Relaxed structures from a DFT study of the reaction SiH2* → SiH* + H* (decomposition of an adsorbed fragment; the group's H moves to a surface Si atom that is bonded to its site) bridging neighbouring atoms of two dimers in one row (Si and Si) on otherwise clean Si(001)-2×1, with one C atom just under the site

They can include metastable forms and reference structures, such as a clean host or a free molecule. Learned potentials proposed many of the starting structures, and made any amorphous part.

A slab (CH34Si112), relaxed in r2SCAN+rVV10 with the first 64 atoms held:
147
Lattice="15.3748 0 0 0 15.3748 0 0 0 25" pbc="T T F"
H 1.922 0.789 6
H 5.766 0.789 6
H 9.609 0.789 6
H 13.453 0.789 6
H 1.922 3.055 6
H 5.766 3.055 6
H 9.609 3.055 6
H 13.453 3.055 6
H 1.922 4.633 6
H 5.766 4.633 6
H 9.609 4.633 6
H 13.453 4.633 6
H 1.922 6.899 6
H 5.766 6.899 6
H 9.609 6.899 6
H 13.453 6.899 6
H 1.922 8.476 6
H 5.766 8.476 6
H 9.609 8.476 6
H 13.453 8.476 6
H 1.922 10.742 6
H 5.766 10.742 6
H 9.609 10.742 6
H 13.453 10.742 6
H 1.922 12.32 6
H 5.766 12.32 6
H 9.609 12.32 6
H 13.453 12.32 6
H 1.922 14.586 6
H 5.766 14.586 6
H 9.609 14.586 6
H 13.453 14.586 6
Si 1.922 1.922 6.968
Si 5.766 1.922 6.968
Si 9.609 1.922 6.968
Si 13.453 1.922 6.968
Si 1.922 5.766 6.968
Si 5.766 5.766 6.968
Si 9.609 5.766 6.968
Si 13.453 5.766 6.968
Si 1.922 9.609 6.968
Si 5.766 9.609 6.968
Si 9.609 9.609 6.968
Si 13.453 9.609 6.968
Si 1.922 13.453 6.968
Si 5.766 13.453 6.968
Si 9.609 13.453 6.968
Si 13.453 13.453 6.968
Si 0 1.922 8.327
Si 3.844 1.922 8.327
Si 7.687 1.922 8.327
Si 11.531 1.922 8.327
Si 0 5.766 8.327
Si 3.844 5.766 8.327
Si 7.687 5.766 8.327
Si 11.531 5.766 8.327
Si 0 9.609 8.327
Si 3.844 9.609 8.327
Si 7.687 9.609 8.327
Si 11.531 9.609 8.327
Si 0 13.453 8.327
Si 3.844 13.453 8.327
Si 7.687 13.453 8.327
Si 11.531 13.453 8.327
Si 7.647 7.691 9.645
Si 15.312 -0.001 9.704
Si 7.658 3.849 9.69
Si 15.343 3.845 9.675
Si 3.9 3.857 9.705
Si 11.555 3.861 9.699
Si 3.911 7.666 9.673
Si 11.599 7.66 9.679
Si 15.367 7.679 9.694
Si 3.855 11.542 9.673
Si 7.643 11.54 9.68
Si 11.59 11.546 9.66
Si 15.324 11.533 9.676
Si 3.881 15.366 9.681
Si 7.642 15.369 9.685
Si 11.525 15.368 9.728
Si 1.921 -0.001 10.936
Si 1.921 3.853 10.945
Si 1.973 7.68 10.948
Si 9.604 7.683 10.876
Si 1.896 11.534 10.941
Si 9.634 11.628 10.894
Si 9.595 3.911 10.998
Si 9.548 15.356 11.021
Si 13.458 3.823 11.118
Si 5.803 7.642 11.117
Si 13.481 7.675 11.146
Si 13.452 11.53 11.133
Si 5.732 11.567 11.107
Si 5.765 15.341 11.133
Si 5.804 3.866 11.176
Si 13.42 15.365 11.19
Si 9.717 9.651 12.047
Si 1.904 1.923 12.258
Si 9.556 1.959 12.286
Si 2.029 5.765 12.29
Si 1.944 9.609 12.265
Si 1.898 13.456 12.271
Si 9.452 5.874 12.36
Si 5.711 9.61 12.408
Si 9.542 13.431 12.395
Si 5.729 1.896 12.506
Si 13.5 5.73 12.523
Si 13.477 9.601 12.534
Si 13.414 1.943 12.581
Si 6.071 5.778 12.627
Si 5.769 13.437 12.592
Si 13.404 13.42 12.589
Si 7.838 9.552 13.337
C 7.844 5.812 13.587
Si 11.41 9.729 13.701
Si 3.723 1.803 13.777
Si 7.709 1.897 13.782
Si 0.099 2.031 13.802
Si 11.348 2.031 13.814
Si 0.167 5.637 13.806
Si 11.454 5.621 13.785
Si 3.918 5.869 13.826
Si 3.771 9.511 13.789
Si 0.129 9.7 13.796
Si 0.082 13.324 13.812
Si 3.719 13.568 13.793
Si 11.382 13.256 13.883
Si 7.749 13.337 13.951
Si 8.491 4.112 14.279
Si 10.626 7.653 14.378
Si 2.929 3.863 14.523
Si 8.281 7.554 14.544
Si 1.031 7.671 14.526
Si 2.868 11.531 14.533
Si 10.533 15.324 14.537
Si 0.968 15.361 14.528
Si 8.456 11.143 14.969
Si 8.318 -0.001 15.133
Si 10.665 3.899 15.172
Si 3.266 7.689 15.24
Si 3.193 0.003 15.255
Si 0.7 3.833 15.262
Si 10.858 11.385 15.315
Si 0.645 11.509 15.258
H 6.123 9.237 16.15
Si 7.614 9.21 16.248
H 7.968 8.982 17.68

A slab (CH36Si112), relaxed in r2SCAN+rVV10 with the first 64 atoms held:
149
Lattice="15.3748 0 0 0 15.3748 0 0 0 25" pbc="T T F"
H 1.922 0.789 6
H 5.766 0.789 6
H 9.609 0.789 6
H 13.453 0.789 6
H 1.922 3.055 6
H 5.766 3.055 6
H 9.609 3.055 6
H 13.453 3.055 6
H 1.922 4.633 6
H 5.766 4.633 6
H 9.609 4.633 6
H 13.453 4.633 6
H 1.922 6.899 6
H 5.766 6.899 6
H 9.609 6.899 6
H 13.453 6.899 6
H 1.922 8.476 6
H 5.766 8.476 6
H 9.609 8.476 6
H 13.453 8.476 6
H 1.922 10.742 6
H 5.766 10.742 6
H 9.609 10.742 6
H 13.453 10.742 6
H 1.922 12.32 6
H 5.766 12.32 6
H 9.609 12.32 6
H 13.453 12.32 6
H 1.922 14.586 6
H 5.766 14.586 6
H 9.609 14.586 6
H 13.453 14.586 6
Si 1.922 1.922 6.968
Si 5.766 1.922 6.968
Si 9.609 1.922 6.968
Si 13.453 1.922 6.968
Si 1.922 5.766 6.968
Si 5.766 5.766 6.968
Si 9.609 5.766 6.968
Si 13.453 5.766 6.968
Si 1.922 9.609 6.968
Si 5.766 9.609 6.968
Si 9.609 9.609 6.968
Si 13.453 9.609 6.968
Si 1.922 13.453 6.968
Si 5.766 13.453 6.968
Si 9.609 13.453 6.968
Si 13.453 13.453 6.968
Si 0 1.922 8.327
Si 3.844 1.922 8.327
Si 7.687 1.922 8.327
Si 11.531 1.922 8.327
Si 0 5.766 8.327
Si 3.844 5.766 8.327
Si 7.687 5.766 8.327
Si 11.531 5.766 8.327
Si 0 9.609 8.327
Si 3.844 9.609 8.327
Si 7.687 9.609 8.327
Si 11.531 9.609 8.327
Si 0 13.453 8.327
Si 3.844 13.453 8.327
Si 7.687 13.453 8.327
Si 11.531 13.453 8.327
Si 7.656 7.693 9.648
Si 15.314 0.001 9.702
Si 7.65 3.842 9.685
Si 15.332 3.847 9.681
Si 3.898 3.86 9.711
Si 11.545 3.86 9.703
Si 3.916 7.667 9.675
Si 11.599 7.662 9.678
Si 15.372 7.68 9.693
Si 3.855 11.542 9.671
Si 7.639 11.539 9.674
Si 11.589 11.546 9.656
Si 15.323 11.533 9.676
Si 3.881 15.368 9.68
Si 7.645 15.367 9.688
Si 11.529 15.367 9.725
Si 1.922 0.004 10.937
Si 1.915 3.859 10.947
Si 1.978 7.68 10.949
Si 9.611 7.659 10.885
Si 1.896 11.535 10.939
Si 9.629 11.595 10.882
Si 9.577 3.886 10.991
Si 9.556 15.346 11.024
Si 13.444 3.84 11.13
Si 5.811 7.643 11.119
Si 13.487 7.671 11.139
Si 13.447 11.526 11.133
Si 5.733 11.565 11.105
Si 5.765 15.351 11.133
Si 13.422 0.004 11.186
Si 5.808 3.878 11.184
Si 9.728 9.632 12.05
Si 1.902 1.928 12.26
Si 9.551 1.943 12.293
Si 2.025 5.769 12.299
Si 9.477 5.828 12.342
Si 1.949 9.612 12.263
Si 1.898 13.458 12.266
Si 5.724 9.61 12.409
Si 9.529 13.401 12.364
Si 5.729 1.903 12.511
Si 13.462 5.747 12.542
Si 13.484 9.596 12.531
Si 13.408 1.953 12.587
Si 6.096 5.793 12.641
Si 5.755 13.443 12.58
Si 13.424 13.428 12.572
Si 7.855 9.536 13.342
C 7.874 5.844 13.6
Si 11.379 5.724 13.748
Si 11.409 9.579 13.682
Si 3.721 1.812 13.777
Si 7.711 1.929 13.786
Si 0.095 2.039 13.805
Si 11.343 2.072 13.831
Si 0.148 5.647 13.805
Si 3.927 5.875 13.829
Si 3.778 9.512 13.789
Si 0.135 9.697 13.793
Si 0.089 13.328 13.814
Si 11.384 13.358 13.838
Si 3.713 13.571 13.793
Si 7.737 13.361 13.935
Si 8.521 4.142 14.282
Si 2.931 3.874 14.524
Si 1.034 7.669 14.527
Si 2.869 11.53 14.531
Si 0.968 15.37 14.528
Si 10.489 0.017 14.561
Si 8.328 7.587 14.58
Si 10.71 7.665 14.859
Si 8.325 11.159 14.988
Si 10.718 11.393 14.995
Si 8.282 0.014 15.136
Si 10.682 3.958 15.145
Si 3.269 7.693 15.241
Si 3.192 0.009 15.254
Si 0.701 3.844 15.257
Si 0.644 11.509 15.259
H 6.041 9.284 16.148
H 11.073 7.739 16.305
Si 7.528 9.197 16.258
H 11.284 11.344 16.373
H 7.863 9.047 17.706

A slab (CH34Si112), relaxed in r2SCAN+rVV10 with the first 64 atoms held:
147
Lattice="15.3748 0 0 0 15.3748 0 0 0 25" pbc="T T F"
H 1.922 0.789 6
H 5.766 0.789 6
H 9.609 0.789 6
H 13.453 0.789 6
H 1.922 3.055 6
H 5.766 3.055 6
H 9.609 3.055 6
H 13.453 3.055 6
H 1.922 4.633 6
H 5.766 4.633 6
H 9.609 4.633 6
H 13.453 4.633 6
H 1.922 6.899 6
H 5.766 6.899 6
H 9.609 6.899 6
H 13.453 6.899 6
H 1.922 8.476 6
H 5.766 8.476 6
H 9.609 8.476 6
H 13.453 8.476 6
H 1.922 10.742 6
H 5.766 10.742 6
H 9.609 10.742 6
H 13.453 10.742 6
H 1.922 12.32 6
H 5.766 12.32 6
H 9.609 12.32 6
H 13.453 12.32 6
H 1.922 14.586 6
H 5.766 14.586 6
H 9.609 14.586 6
H 13.453 14.586 6
Si 1.922 1.922 6.968
Si 5.766 1.922 6.968
Si 9.609 1.922 6.968
Si 13.453 1.922 6.968
Si 1.922 5.766 6.968
Si 5.766 5.766 6.968
Si 9.609 5.766 6.968
Si 13.453 5.766 6.968
Si 1.922 9.609 6.968
Si 5.766 9.609 6.968
Si 9.609 9.609 6.968
Si 13.453 9.609 6.968
Si 1.922 13.453 6.968
Si 5.766 13.453 6.968
Si 9.609 13.453 6.968
Si 13.453 13.453 6.968
Si 0 1.922 8.327
Si 3.844 1.922 8.327
Si 7.687 1.922 8.327
Si 11.531 1.922 8.327
Si 0 5.766 8.327
Si 3.844 5.766 8.327
Si 7.687 5.766 8.327
Si 11.531 5.766 8.327
Si 0 9.609 8.327
Si 3.844 9.609 8.327
Si 7.687 9.609 8.327
Si 11.531 9.609 8.327
Si 0 13.453 8.327
Si 3.844 13.453 8.327
Si 7.687 13.453 8.327
Si 11.531 13.453 8.327
Si 15.316 0 9.7
Si 7.652 3.843 9.687
Si 15.333 3.846 9.68
Si 3.898 3.859 9.709
Si 11.541 3.86 9.705
Si 3.916 7.666 9.674
Si 7.661 7.693 9.652
Si 11.598 7.662 9.68
Si 15.373 7.68 9.692
Si 3.856 11.543 9.67
Si 7.641 11.54 9.676
Si 11.587 11.546 9.658
Si 15.325 11.533 9.675
Si 3.88 15.367 9.679
Si 7.642 15.367 9.684
Si 11.527 15.366 9.724
Si 1.922 0.003 10.937
Si 1.915 3.857 10.946
Si 1.978 7.679 10.947
Si 9.615 7.661 10.896
Si 1.898 11.534 10.938
Si 9.63 11.604 10.889
Si 9.575 3.893 11.004
Si 9.552 15.346 11.018
Si 13.444 3.837 11.127
Si 5.81 7.642 11.116
Si 13.487 7.67 11.138
Si 13.448 11.528 11.13
Si 5.731 11.566 11.104
Si 5.764 15.35 11.131
Si 13.424 0.004 11.18
Si 5.805 3.875 11.182
Si 9.722 9.639 12.056
Si 1.9 1.927 12.259
Si 9.54 1.941 12.285
Si 2.027 5.767 12.297
Si 1.949 9.61 12.261
Si 1.898 13.456 12.265
Si 9.475 5.837 12.366
Si 5.716 9.61 12.404
Si 9.523 13.407 12.371
Si 5.727 1.9 12.51
Si 13.473 5.745 12.539
Si 13.495 9.598 12.525
Si 13.41 1.949 12.582
Si 6.09 5.79 12.639
Si 5.756 13.443 12.582
Si 13.434 13.43 12.567
Si 7.841 9.543 13.339
C 7.861 5.838 13.599
Si 11.428 9.583 13.681
Si 3.719 1.81 13.776
Si 7.705 1.912 13.787
Si 0.094 2.04 13.805
Si 11.339 2.053 13.814
Si 0.155 5.644 13.805
Si 11.402 5.708 13.756
Si 3.925 5.874 13.829
Si 3.776 9.51 13.788
Si 0.14 9.7 13.795
Si 0.094 13.328 13.815
Si 11.399 13.372 13.836
Si 3.713 13.574 13.793
Si 7.734 13.367 13.942
Si 8.501 4.125 14.262
Si 2.927 3.872 14.524
Si 1.036 7.669 14.528
Si 2.867 11.53 14.527
Si 0.968 15.372 14.529
Si 10.473 0.01 14.557
Si 8.316 7.583 14.569
Si 10.689 7.659 14.78
Si 10.694 11.409 14.926
Si 8.311 11.164 14.984
Si 10.662 3.935 15.114
Si 8.266 0.012 15.17
Si 3.271 7.692 15.244
Si 3.192 0.01 15.257
Si 0.697 3.843 15.265
Si 0.644 11.51 15.266
H 6.05 9.283 16.145
Si 7.538 9.193 16.256
H 7.874 9.044 17.703

A slab (CH34Si112), relaxed in r2SCAN+rVV10 with the first 64 atoms held:
147
Lattice="15.3748 0 0 0 15.3748 0 0 0 25" pbc="T T F"
H 1.922 0.789 6
H 5.766 0.789 6
H 9.609 0.789 6
H 13.453 0.789 6
H 1.922 3.055 6
H 5.766 3.055 6
H 9.609 3.055 6
H 13.453 3.055 6
H 1.922 4.633 6
H 5.766 4.633 6
H 9.609 4.633 6
H 13.453 4.633 6
H 1.922 6.899 6
H 5.766 6.899 6
H 9.609 6.899 6
H 13.453 6.899 6
H 1.922 8.476 6
H 5.766 8.476 6
H 9.609 8.476 6
H 13.453 8.476 6
H 1.922 10.742 6
H 5.766 10.742 6
H 9.609 10.742 6
H 13.453 10.742 6
H 1.922 12.32 6
H 5.766 12.32 6
H 9.609 12.32 6
H 13.453 12.32 6
H 1.922 14.586 6
H 5.766 14.586 6
H 9.609 14.586 6
H 13.453 14.586 6
Si 1.922 1.922 6.968
Si 5.766 1.922 6.968
Si 9.609 1.922 6.968
Si 13.453 1.922 6.968
Si 1.922 5.766 6.968
Si 5.766 5.766 6.968
Si 9.609 5.766 6.968
Si 13.453 5.766 6.968
Si 1.922 9.609 6.968
Si 5.766 9.609 6.968
Si 9.609 9.609 6.968
Si 13.453 9.609 6.968
Si 1.922 13.453 6.968
Si 5.766 13.453 6.968
Si 9.609 13.453 6.968
Si 13.453 13.453 6.968
Si 0 1.922 8.327
Si 3.844 1.922 8.327
Si 7.687 1.922 8.327
Si 11.531 1.922 8.327
Si 0 5.766 8.327
Si 3.844 5.766 8.327
Si 7.687 5.766 8.327
Si 11.531 5.766 8.327
Si 0 9.609 8.327
Si 3.844 9.609 8.327
Si 7.687 9.609 8.327
Si 11.531 9.609 8.327
Si 0 13.453 8.327
Si 3.844 13.453 8.327
Si 7.687 13.453 8.327
Si 11.531 13.453 8.327
Si 15.318 0.001 9.7
Si 7.651 3.841 9.678
Si 15.342 3.846 9.676
Si 3.901 3.859 9.708
Si 11.559 3.858 9.694
Si 3.909 7.667 9.671
Si 7.661 7.697 9.652
Si 11.59 7.671 9.687
Si 15.364 7.682 9.693
Si 3.849 11.543 9.67
Si 7.647 11.536 9.683
Si 11.574 11.535 9.676
Si 15.316 11.532 9.678
Si 3.882 15.368 9.678
Si 7.646 15.369 9.681
Si 11.538 15.369 9.719
Si 1.926 0.002 10.935
Si 1.921 3.857 10.948
Si 1.972 7.681 10.944
Si 9.604 7.692 10.915
Si 1.891 11.537 10.939
Si 9.618 11.57 10.933
Si 9.587 3.871 10.967
Si 9.563 15.347 11
Si 13.458 3.836 11.119
Si 5.807 7.64 11.107
Si 13.481 7.684 11.147
Si 13.445 11.525 11.143
Si 5.731 11.57 11.097
Si 5.768 15.349 11.126
Si 13.431 0 11.182
Si 5.811 3.87 11.177
Si 9.755 9.628 12.176
Si 1.911 1.925 12.259
Si 9.564 1.935 12.275
Si 2.035 5.771 12.294
Si 9.512 5.81 12.305
Si 1.934 9.611 12.258
Si 1.903 13.459 12.269
Si 5.675 9.609 12.388
Si 9.57 13.426 12.357
Si 5.738 1.898 12.508
Si 13.485 5.743 12.523
Si 13.421 1.952 12.575
Si 6.094 5.787 12.624
Si 13.461 9.602 12.558
Si 5.765 13.444 12.577
Si 13.42 13.432 12.575
Si 7.769 9.542 13.397
C 7.889 5.821 13.563
Si 11.412 5.713 13.72
Si 3.731 1.809 13.777
Si 7.727 1.906 13.772
Si 0.103 2.036 13.801
Si 11.357 2.052 13.807
Si 0.161 5.65 13.799
Si 3.933 5.876 13.825
Si 3.756 9.511 13.785
Si 0.127 9.703 13.796
Si 11.427 9.683 13.799
Si 0.09 13.33 13.811
Si 3.723 13.575 13.794
Si 11.403 13.288 13.858
Si 7.768 13.422 13.899
Si 8.543 4.114 14.249
Si 2.942 3.871 14.521
Si 8.422 7.497 14.483
Si 1.037 7.675 14.526
Si 2.865 11.538 14.525
Si 10.54 15.35 14.531
Si 0.972 15.368 14.528
Si 10.787 7.66 14.84
Si 8.588 11.294 14.892
Si 10.698 3.948 15.109
Si 8.327 0.027 15.155
Si 0.711 3.845 15.248
Si 3.276 7.691 15.245
Si 3.198 0.01 15.257
Si 10.947 11.442 15.32
Si 0.645 11.514 15.262
H 6.097 9.403 15.772
Si 7.599 9.31 15.867
H 11.026 7.643 16.313

A slab (CH34Si112), relaxed in r2SCAN+rVV10 with the first 64 atoms held:
147
Lattice="15.3748 0 0 0 15.3748 0 0 0 25" pbc="T T F"
H 1.922 0.789 6
H 5.766 0.789 6
H 9.609 0.789 6
H 13.453 0.789 6
H 1.922 3.055 6
H 5.766 3.055 6
H 9.609 3.055 6
H 13.453 3.055 6
H 1.922 4.633 6
H 5.766 4.633 6
H 9.609 4.633 6
H 13.453 4.633 6
H 1.922 6.899 6
H 5.766 6.899 6
H 9.609 6.899 6
H 13.453 6.899 6
H 1.922 8.476 6
H 5.766 8.476 6
H 9.609 8.476 6
H 13.453 8.476 6
H 1.922 10.742 6
H 5.766 10.742 6
H 9.609 10.742 6
H 13.453 10.742 6
H 1.922 12.32 6
H 5.766 12.32 6
H 9.609 12.32 6
H 13.453 12.32 6
H 1.922 14.586 6
H 5.766 14.586 6
H 9.609 14.586 6
H 13.453 14.586 6
Si 1.922 1.922 6.968
Si 5.766 1.922 6.968
Si 9.609 1.922 6.968
Si 13.453 1.922 6.968
Si 1.922 5.766 6.968
Si 5.766 5.766 6.968
Si 9.609 5.766 6.968
Si 13.453 5.766 6.968
Si 1.922 9.609 6.968
Si 5.766 9.609 6.968
Si 9.609 9.609 6.968
Si 13.453 9.609 6.968
Si 1.922 13.453 6.968
Si 5.766 13.453 6.968
Si 9.609 13.453 6.968
Si 13.453 13.453 6.968
Si 0 1.922 8.327
Si 3.844 1.922 8.327
Si 7.687 1.922 8.327
Si 11.531 1.922 8.327
Si 0 5.766 8.327
Si 3.844 5.766 8.327
Si 7.687 5.766 8.327
Si 11.531 5.766 8.327
Si 0 9.609 8.327
Si 3.844 9.609 8.327
Si 7.687 9.609 8.327
Si 11.531 9.609 8.327
Si 0 13.453 8.327
Si 3.844 13.453 8.327
Si 7.687 13.453 8.327
Si 11.531 13.453 8.327
Si 15.323 0.004 9.696
Si 7.659 3.842 9.687
Si 3.887 3.854 9.701
Si 11.555 3.858 9.7
Si 15.321 3.852 9.691
Si 3.918 7.668 9.677
Si 7.661 7.69 9.652
Si 11.596 7.662 9.682
Si 15.372 7.673 9.691
Si 3.855 11.544 9.672
Si 7.627 11.544 9.668
Si 11.578 11.545 9.661
Si 15.326 11.535 9.669
Si 3.888 15.364 9.684
Si 7.646 15.366 9.69
Si 11.53 15.367 9.726
Si 1.928 0.003 10.936
Si 1.91 3.857 10.948
Si 1.977 7.678 10.946
Si 9.612 7.663 10.899
Si 1.896 11.536 10.936
Si 9.607 11.605 10.877
Si 9.598 3.887 10.988
Si 9.556 15.341 11.027
Si 5.813 7.644 11.122
Si 13.489 7.655 11.137
Si 13.452 11.534 11.117
Si 5.73 11.57 11.109
Si 5.773 15.331 11.145
Si 13.434 0.019 11.171
Si 5.794 3.851 11.157
Si 13.432 3.863 11.158
Si 9.666 9.649 12.051
Si 1.903 1.926 12.261
Si 9.56 1.941 12.291
Si 2.021 5.768 12.298
Si 1.94 9.611 12.257
Si 1.911 13.457 12.265
Si 9.512 5.827 12.361
Si 5.71 9.622 12.412
Si 9.536 13.395 12.376
Si 5.726 1.89 12.507
Si 13.504 9.592 12.488
Si 13.454 13.446 12.544
Si 13.414 1.959 12.587
Si 6.069 5.751 12.599
Si 13.434 5.769 12.607
Si 5.784 13.426 12.618
Si 7.807 9.517 13.403
C 7.85 5.742 13.525
Si 11.426 9.603 13.578
Si 3.721 1.808 13.779
Si 7.707 1.903 13.783
Si 0.099 2.041 13.81
Si 11.353 2.078 13.835
Si 0.151 5.65 13.814
Si 3.925 5.868 13.821
Si 3.764 9.512 13.782
Si 0.13 9.696 13.789
Si 0.101 13.332 13.806
Si 11.43 13.391 13.802
Si 3.722 13.568 13.8
Si 11.341 5.767 13.889
Si 7.781 13.342 13.999
Si 8.511 4.09 14.263
Si 8.263 7.461 14.403
Si 2.928 3.871 14.525
Si 1.043 7.672 14.532
Si 2.856 11.53 14.527
Si 0.972 15.372 14.53
Si 10.513 0.024 14.563
Si 10.573 7.833 14.849
Si 10.854 11.409 14.926
Si 8.503 11.035 15.063
Si 8.303 0.015 15.152
Si 10.653 3.929 15.189
Si 3.283 7.691 15.24
Si 3.196 0.007 15.258
Si 0.701 3.845 15.268
Si 0.632 11.51 15.257
Si 8.842 8.782 16.292
H 11.454 11.316 16.289
H 8.872 8.534 17.771
